Relaxed structures: amorphous Sn63Ga14W14Zn9 oxide

A learned potential made each cell by melting and quenching, and DFT then relaxed it at 0 K.

A cell of the glass, with its volume free (Ga4O66Sn21W5Zn3), relaxed in r2SCAN+rVV10:
99
Lattice="10.9779 0 0 0 10.9779 0 0 0 10.9779" pbc="T T T"
Sn 0.053 2.165 0.121
O 1.692 9.658 0.206
O 4.378 1.267 0.328
O 4.032 4.56 0.273
Sn 3.112 2.824 0.58
O 5.794 7.073 0.77
Sn 10.722 9.774 0.785
O 10.578 3.843 0.93
O 7.123 4.675 0.932
O 9.981 0.707 1.033
W 7.661 6.274 1.212
O 2.892 6.794 1.152
O 6.416 9.97 1.303
O 1.64 1.498 1.358
W 7.92 10.973 1.366
O 0.127 7.844 1.479
O 3.84 9.51 1.845
O 8.972 9.523 1.812
Sn 2.077 8.437 1.96
Zn 3.615 5.306 2.198
O 9.156 5.872 2.247
Sn 5.457 8.36 2.309
O 3.252 3.419 2.469
O 0.894 10.056 2.621
Ga 10.305 3.932 2.692
O 7.734 0.956 2.78
O 7.225 7.436 2.801
Sn 10.529 7.043 3.242
Sn 1.171 0.939 3.304
O 4.515 6.736 3.273
O 8.926 3.168 3.613
O 0.607 2.825 3.719
O 0.227 5.238 3.665
O 1.569 7.461 3.681
O 5.373 1.265 3.796
Zn 7.035 2.598 3.762
O 5.622 4.027 3.882
O 5.949 9.319 4.032
Sn 4.022 2.741 4.221
O 2.873 1.007 4.373
O 10.588 0.619 4.551
Sn 7.599 8.261 4.713
O 9.476 7.58 4.779
O 3.356 9.196 4.803
O 8.652 10.006 4.762
Sn 4.592 10.686 4.784
O 3.053 4.392 4.908
Sn 5.042 5.696 4.877
Ga 1.183 4.5 5.082
Sn 9.724 2.307 5.256
O 0.631 9.353 5.46
O 7.71 2.03 5.587
O 6.776 6.597 5.565
Sn 2.163 7.844 5.587
O 8.704 4.737 5.803
W 10.056 10.112 5.894
O 4.663 2.39 6.177
O 0.095 3.428 6.227
O 1.09 6.125 6.189
O 3.797 6.591 6.206
O 6.988 9.145 6.492
O 5.675 4.699 6.598
O 4.989 0.059 6.79
O 9.833 0.742 6.85
W 7.579 5.279 6.976
Sn 6.489 2.14 7.117
O 1.638 1.347 7.204
O 9.571 9.132 7.345
O 1.779 8.233 7.536
Sn 3.525 1.488 7.673
O 2.887 3.569 7.79
Sn 4.022 5.198 7.753
O 4.718 8.68 7.756
O 8.457 6.515 7.924
O 7.517 3.715 7.96
W 6.18 9.699 7.98
Sn 0.838 2.941 8.121
O 7.233 0.498 8.162
Sn 0.89 6.367 8.229
Ga 3.053 9.017 8.504
O 5.179 2.206 8.745
O 0.096 4.653 8.703
Zn 9.179 0.451 8.789
O 5.355 5.904 9.023
O 2.712 6.106 9.023
O 2.954 10.841 8.98
Sn 9.108 8.088 9.128
O 7.229 8.751 9.094
O 10.368 1.91 9.243
O 10.915 7.495 9.47
O 5.394 10.457 9.706
Ga 5.928 1.191 10.103
O 1.787 2.639 10.065
O 3.701 8.44 10.149
O 9.562 9.877 10.059
Sn 4.162 6.484 10.525
O 8.429 6.969 10.751
O 7.563 1.15 10.899
Sn 3.636 10.353 10.882

A cell of the glass, with its volume free (Ga6O66Sn21W4Zn3), relaxed in r2SCAN+rVV10:
100
Lattice="11.0181 0 0 0 11.0181 0 0 0 11.0181" pbc="T T T"
O 6.751 1.431 0.139
O 5.463 7.221 0.161
Zn 8.538 9.147 0.341
Sn 5.912 3.267 0.618
O 4.376 4.629 0.632
O 9.491 5.457 0.635
O 6.779 9.708 0.57
O 9.204 2.769 0.927
O 0.895 6.23 0.907
O 9.655 10.541 0.947
O 4.297 10.116 1.123
Sn 5.997 0.175 1.647
O 9.819 7.945 1.629
Ga 2.613 10.811 1.596
Sn 4.611 6.276 1.749
O 5.042 1.988 1.9
Sn 9.444 1.113 2.133
O 0.375 1.187 2.185
O 1.344 9.524 2.241
O 7.082 4.029 2.258
Sn 9.14 4.352 2.268
O 2.931 6.859 2.534
O 2.245 3.488 2.785
Sn 1.634 5.398 2.755
W 10.785 8.897 2.848
O 7.606 0.713 2.855
O 2.919 0.975 3.017
O 5.981 6.902 2.981
O 10.81 5.004 3.299
O 4.662 4.573 3.37
Ga 1.304 1.896 3.542
Sn 4.055 2.672 3.459
O 9.387 2.701 3.498
O 5.755 10.416 3.531
O 9.796 10.114 3.628
O 8.482 5.76 3.685
Sn 6.537 5.219 3.84
O 0.064 7.508 3.951
W 6.719 0.422 4.715
O 5.552 1.797 4.731
O 2.066 5.626 4.818
Ga 9.993 6.018 4.752
O 2.839 9.119 4.846
O 1.291 0.526 5.029
O 0.648 2.966 4.982
O 3.21 2.656 5.33
Zn 2.97 7.266 5.297
O 8.3 1.157 5.37
Sn 9.758 2.524 5.482
O 6.372 4.66 5.699
O 9.348 4.404 5.946
O 0.339 9.22 5.879
W 1.887 10.166 5.932
Sn 1.98 4.115 6.058
O 6.598 10.262 6.063
O 7.406 7.648 6.299
O 10.311 6.657 6.474
O 4.479 6.969 6.534
Sn 6.326 6.139 6.95
O 3.443 10.893 6.887
Sn 3.97 1.951 7.058
O 1.937 7.326 7.201
O 10.276 1.75 7.256
O 5.799 1.691 7.438
O 0.701 4.17 7.542
Sn 7.599 9.176 7.539
O 3.424 3.933 7.57
Sn 0.134 8.17 7.625
Sn 9.856 5.158 7.774
O 1.379 9.908 7.945
O 9.526 9.206 8.046
O 7.948 5.704 8.25
O 2.35 1.581 8.334
Sn 3.561 7.003 8.336
Ga 9.093 0.936 8.471
O 7.615 10.862 8.64
O 5.358 5.851 8.734
Sn 0.595 2.564 8.919
O 7.91 2.319 8.969
O 6.434 8.298 8.98
Sn 2.896 10.705 9.026
O 10.77 6.523 9.089
Ga 6.267 1.3 9.2
O 10.058 3.892 9.323
O 3.56 8.722 9.39
O 4.868 10.964 9.519
O 10.522 1.037 9.681
O 2.748 5.936 9.726
Sn 3.404 4.098 9.756
O 4.905 2.795 9.887
Sn 6.97 6.422 9.939
Ga 8.619 3.351 10.288
O 1.724 3.293 10.365
O 8.608 7.47 10.454
O 0.113 8.572 10.537
Sn 5.229 9.165 10.463
O 7.179 4.522 10.655
Zn 0.136 10.552 10.737
O 2.022 10.964 10.834
W 10.539 6.892 10.947

A cell of the glass, with its volume free (Ga4O66Sn21W5Zn3), relaxed in r2SCAN+rVV10:
99
Lattice="10.7889 0 0 0 10.7889 0 0 0 10.7889" pbc="T T T"
O 2.852 7.673 0.017
Sn 4.87 1.396 0.334
Sn 2.134 9.417 0.374
O 0.275 10.018 0.391
O 6.491 0.334 0.539
O 5.017 5.971 0.733
O 10.097 3.485 0.97
Sn 9.372 7.468 1.021
Sn 3.853 4.323 1.164
O 1.93 4.536 1.181
Ga 8.628 4.566 1.171
O 7.291 7.423 1.183
O 4.936 8.9 1.243
Ga 6.879 9.369 1.288
O 9.053 1.206 1.397
O 8.851 9.328 1.614
O 3.801 2.306 1.733
O 7.08 4.465 2.098
O 0.867 1.421 2.215
O 9.533 5.899 2.233
O 2.705 10.115 2.246
Sn 10.306 10.666 2.171
O 0.417 7.981 2.341
Sn 0.721 3.525 2.391
Sn 6.284 6.193 2.465
O 4.317 5.089 3.019
Sn 2.691 1.22 3.105
O 6.492 9.473 3.101
Sn 4.432 9.31 3.204
O 4.555 0.603 3.651
O 2.176 3.066 3.749
O 5.131 7.252 3.779
O 2.832 8.061 3.811
O 10.282 4.081 3.859
O 0.256 9.845 3.907
O 1.684 6.049 3.96
O 7.644 6.761 3.963
W 0.9 8.001 4.041
Ga 9.202 5.688 4.104
O 6.562 2.927 4.172
W 3.451 6.109 4.377
O 10.312 1.347 4.828
O 10.339 7.071 4.785
Sn 6.892 8.459 4.809
O 2.451 0.654 5.063
O 8.384 9.704 5.052
O 5.082 9.408 5.24
Ga 10.053 3.088 5.449
O 8.502 4.483 5.489
O 3.359 4.762 5.479
Sn 4.582 0.529 5.727
Zn 2.401 3.067 5.708
Sn 0.653 0.073 5.838
W 6.975 3.371 5.766
O 5.89 4.866 5.876
O 1.401 8.911 5.871
O 3.732 7.126 6.071
O 6.414 1.317 6.164
Sn 8.255 0.317 6.408
O 8.577 2.314 6.429
O 0.695 3.629 6.541
O 6.742 7.471 6.595
O 3.969 2.269 6.666
O 9.996 10.426 7.201
Sn 5.207 6.227 7.257
O 3.693 10.242 7.278
Sn 2.691 8.417 7.417
O 1.284 1.199 7.477
O 7.226 9.944 7.686
O 6.643 3.48 7.907
O 9.329 5.88 7.911
O 1.114 7.193 7.949
O 4.044 5.009 8.26
Sn 4.656 3.174 8.436
Sn 7.568 8.049 8.362
Sn 0.753 3.008 8.456
O 4.332 7.735 8.459
Sn 2.836 0.634 8.638
O 9.522 3.186 8.825
O 6.671 6.193 8.814
Sn 8.022 4.593 8.93
O 1.736 9.629 8.934
O 5.062 1.217 9.037
W 10.708 6.432 9.042
O 2.702 2.634 9.085
Zn 10.376 9.979 9.102
O 9.359 8.206 9.187
Zn 6.692 0.021 9.316
O 0.773 4.879 9.28
O 8.679 0.541 9.578
O 6.451 8.778 9.915
O 0.258 1.73 10.03
O 8.93 5.715 10.433
Sn 4.807 7.641 10.445
W 9.285 1.972 10.52
O 7.827 3.192 10.538
O 4.964 3.372 10.533
O 3.29 0.194 10.568
O 0.236 7.211 10.686

A cell of the glass, with its volume free (Ga4O66Sn21W5Zn3), relaxed in r2SCAN+rVV10:
99
Lattice="10.871 0 0 0 10.871 0 0 0 10.871" pbc="T T T"
O 4.815 5.191 0.093
O 6.987 0.174 0.242
O 8.283 8.663 0.409
O 8.876 2.659 0.465
O 6.37 2.973 0.488
W 2.884 1.17 0.66
O 3.193 2.944 0.68
O 2.314 9.784 0.735
O 7.036 6.333 0.995
Sn 2.92 4.996 1.076
Sn 9.148 6.948 1.094
Sn 6.547 9.29 1.094
W 10.48 3.454 1.164
O 2.995 6.918 1.3
Sn 7.435 1.679 1.599
Sn 6.104 4.646 1.605
O 9.56 5.053 1.597
Ga 1.922 8.284 1.745
O 0.213 1.794 1.784
O 0.131 7.688 1.971
O 1.269 4.283 2.163
O 3.024 0.798 2.443
O 5.901 0.706 2.613
O 4.362 4.594 2.613
O 6.023 8.68 2.848
O 8.533 0.694 2.852
O 7.202 3.592 2.927
O 8.682 7.504 2.961
O 9.937 3.309 3.468
O 2.521 8.744 3.525
Sn 10.227 1.274 3.628
O 0.155 10.244 3.794
Sn 2.169 10.676 3.923
O 1.489 6.256 4
Sn 10.499 7.465 3.954
Sn 0.782 4.382 4.187
O 1.302 1.678 4.342
O 4.763 2.328 4.342
Sn 7.339 8.283 4.301
W 5.56 0.711 4.397
Ga 4.235 4.242 4.432
Sn 8.309 4.504 4.371
O 7.008 6.098 4.483
O 9.97 5.619 4.604
O 6.935 10.324 4.837
O 4.089 10.626 4.83
O 4.218 6.154 4.995
O 2.57 3.829 5.128
O 9.16 8.665 5.117
Sn 2.621 7.374 5.224
O 0.739 8.154 5.531
O 9.567 0.803 5.69
O 5.573 4.161 5.813
O 8.207 3.242 5.861
O 0.203 3.453 5.916
Sn 10.617 9.874 5.877
O 1.732 10.708 6.008
O 6.428 8.068 6.106
O 6.224 1.287 6.158
Sn 1.776 2.234 6.296
Sn 5.81 6.147 6.259
O 3.694 8.491 6.395
Zn 7.834 0.179 6.527
O 3.559 1.54 7.036
Sn 9.653 2.719 7.128
O 7.599 5.621 7.086
O 2.229 6.226 7.059
Sn 3.417 10.271 7.096
Sn 5.258 2.73 7.162
O 9.564 7.414 7.648
O 0.424 1.517 7.695
O 10.341 9.836 7.808
Ga 6.21 8.641 7.861
O 1.872 3.554 7.974
O 4.41 4.392 8.095
O 9.916 4.566 8.107
O 5.147 6.9 8.161
O 7.607 10.012 8.187
W 2.728 5.041 8.288
O 5.027 10.038 8.268
W 8.834 5.956 8.373
O 8.611 2.056 8.637
O 2.328 9.933 8.733
O 6.016 2.259 8.883
O 7.409 7.584 8.991
Sn 0.605 0.044 9.098
Sn 9.07 8.894 9.245
Zn 6.166 0.394 9.345
O 7.498 4.989 9.597
Ga 7.537 3.101 9.756
O 2.326 5.502 9.965
Sn 5.975 6.517 10.024
O 9.65 6.818 10.028
Zn 3.585 9.358 10.199
O 10.278 10.017 10.349
O 1.53 1.257 10.351
O 0.393 3.756 10.554
O 5.288 8.435 10.632
O 4.283 0.512 10.663

A cell of the glass, with its volume free (Ga6O66Sn21W4Zn3), relaxed in r2SCAN+rVV10:
100
Lattice="10.9758 0 0 0 10.9758 0 0 0 10.9758" pbc="T T T"
O 5.43 2.041 0.005
Sn 0.218 10.2 0.022
W 3.998 3.103 0.054
O 0.325 3.266 0.207
O 4.059 9.53 0.324
O 9.3 9.506 0.326
Sn 5.645 10.905 0.527
Sn 5.553 6.43 0.648
O 8.427 3.272 0.982
O 10.139 0.938 1.142
O 4.563 4.671 1.104
O 1.498 10.97 1.266
Sn 1.284 1.957 1.359
O 7.294 0.611 1.519
O 1.367 5.924 1.568
O 9.946 7.122 1.58
Sn 8.163 8.307 1.559
O 6.213 9.093 1.633
O 2.882 3.249 1.741
Zn 8.686 5.175 1.732
W 8.67 1.675 1.801
O 7.232 6.475 1.904
O 4.507 0.382 2.082
O 4.318 6.949 2.165
Sn 4.116 9.019 2.279
Sn 3.104 5.202 2.49
O 2.175 8.607 2.488
Ga 0.144 6.456 3.002
O 9.015 9.413 3.08
O 0.73 2.217 3.198
O 9.95 4.981 3.208
O 5.941 3.201 3.401
Ga 5.1 1.435 3.464
O 8.892 1.989 3.517
Ga 0.088 3.703 3.899
O 1.57 5.059 3.927
O 4.05 9.48 4.175
O 6.485 0.55 4.29
O 4.145 4.876 4.304
O 0.171 7.768 4.271
Sn 1.928 9.013 4.383
O 0.364 10.265 4.532
O 3.709 1.49 4.622
W 9.745 9.289 4.759
W 6.015 4.236 4.919
Zn 7.981 1.329 5.125
Zn 5.558 10.155 5.136
O 2.855 7.3 5.196
O 8.53 7.979 5.212
O 7.781 3.883 5.268
O 6.314 6.01 5.3
O 10.666 3.215 5.642
O 8.951 10.635 5.648
Sn 2.653 5.333 5.692
O 2.547 9.733 6.25
O 5.349 3.359 6.33
Ga 7.607 6.905 6.315
O 2.667 3.45 6.443
O 5.639 8.676 6.382
Sn 4.019 1.749 6.507
O 0.909 5.523 6.588
O 10.748 8.776 6.69
O 9.226 5.915 6.843
Sn 3.705 8.08 6.838
O 8.34 1.99 6.901
Sn 9.131 3.889 6.851
O 5.395 0.381 6.997
Sn 1.007 2.498 7.031
O 10.962 0.738 7.142
O 3.702 6.076 7.383
O 2.441 1.176 7.569
Sn 0.067 6.952 7.562
Sn 1.129 10.109 7.655
Sn 9.138 0.552 8.01
O 7.082 7.231 8.022
O 8.062 9.8 8.012
O 1.866 8.059 8.147
Sn 6.034 9.774 8.09
O 10.699 3.403 8.237
O 4.279 8.949 8.578
O 8.282 4.182 8.697
Ga 3.023 5.677 9.084
O 10.345 10.118 9.089
O 9.847 7.313 9.195
O 1.165 5.8 9.349
Sn 7.951 6.068 9.389
O 3.755 4.021 9.484
Ga 8.817 8.935 9.55
O 1.852 10.392 9.532
O 9.023 1.494 9.744
O 6.497 10.562 9.824
Sn 9.692 3.325 10.044
Sn 2.839 8.671 9.997
O 6.365 5.314 10.273
O 3.752 6.857 10.354
O 7.604 7.794 10.544
O 2.736 1.885 10.746
O 9.482 5.278 10.745
O 1.033 8.313 10.901
Sn 0.176 6.488 10.961

A cell of the glass, with its volume free (Ga4O66Sn21W5Zn3), relaxed in r2SCAN+rVV10:
99
Lattice="10.8163 0 0 0 10.8163 0 0 0 10.8163" pbc="T T T"
O 7.669 4.476 0.07
O 3.821 5.418 0.264
Sn 5.983 8.456 0.37
O 7.001 1.677 0.518
O 0.66 2.987 0.945
O 4.024 8.199 0.912
Sn 5.664 4.963 1.027
O 6.718 6.675 0.962
O 1.505 6.89 1.023
O 9.858 10.109 1.078
O 3.867 0.422 1.194
Sn 2.442 1.839 1.293
Ga 5.735 0.677 1.38
O 9.4 6.89 1.462
Ga 3.258 6.661 1.708
Sn 10.791 8.318 1.67
Zn 7.943 2.926 1.754
O 6.197 9.77 1.878
Zn 3.275 9.579 2.003
O 3.549 3.236 2.15
O 6.262 3.669 2.396
O 9.223 4.237 2.544
O 4.756 6.045 2.626
O 1.397 9.333 2.652
O 9.161 1.66 2.94
Sn 0.016 3.035 2.866
O 1.4 1.408 3.004
Ga 9.922 5.871 2.985
O 5.701 1.16 3.24
O 0.751 4.882 3.394
O 2.534 7.028 3.548
Sn 4.856 2.966 3.635
O 10.39 7.611 3.559
O 3.633 10.082 3.905
Ga 1.222 8.204 4.244
Sn 5.653 10.216 4.308
O 6.699 5.253 4.425
O 5.952 8.299 4.442
Sn 2.25 0.486 4.64
O 3.924 4.651 4.638
Sn 5.123 6.535 4.585
O 7.592 0.081 4.716
W 8.984 1.181 4.725
O 10.316 10.69 4.684
O 10.572 2.629 4.807
Sn 2.076 5.492 4.817
O 3.471 2.053 4.883
O 8.103 2.855 5.251
O 5.684 3.196 5.64
O 0.739 6.719 5.676
O 1.58 9.347 5.69
O 8.824 5.475 5.784
W 7.306 4.377 5.949
O 3.499 6.771 5.979
O 5.151 0.1 6.176
O 1.847 4.01 6.193
O 1.45 1.023 6.418
Sn 3.831 3.443 6.39
O 5.995 6.064 6.591
O 9.583 1.22 6.666
Sn 0.255 2.806 6.719
Sn 10.754 10.279 6.682
O 9.629 8.625 6.917
Zn 2.156 7.853 7.032
Sn 10.07 6.323 7.101
O 7.087 9.749 7.302
O 4.891 8.531 7.385
O 7.287 3.933 7.736
O 10.317 4.362 7.751
O 4.144 4.892 7.852
W 4.788 6.83 7.877
O 3.523 2.417 7.989
W 5.506 10.571 7.967
O 0.662 7.219 8.171
O 8.553 6.707 8.449
Sn 8.25 8.725 8.428
O 6.195 1.353 8.478
O 0.89 10.25 8.479
O 3.698 10.501 8.475
O 0.715 2.218 8.602
Sn 2.292 0.991 8.766
O 3.111 7.147 8.793
O 9.214 10.48 9.097
O 5.817 6.868 9.314
O 1.724 4.632 9.528
Sn 7.203 2.811 9.577
Sn 3.612 3.964 9.558
O 5.883 9.759 9.667
Sn 10.727 3.652 9.829
O 9.151 2.462 9.866
Sn 1.397 6.584 9.87
O 5.452 3.642 10.197
O 10.318 5.584 10.235
W 10.59 10.297 10.249
O 2.961 2.235 10.275
O 8.011 8.338 10.382
O 0.262 8.53 10.38
Sn 8.431 6.315 10.575
O 1.241 0.482 10.726
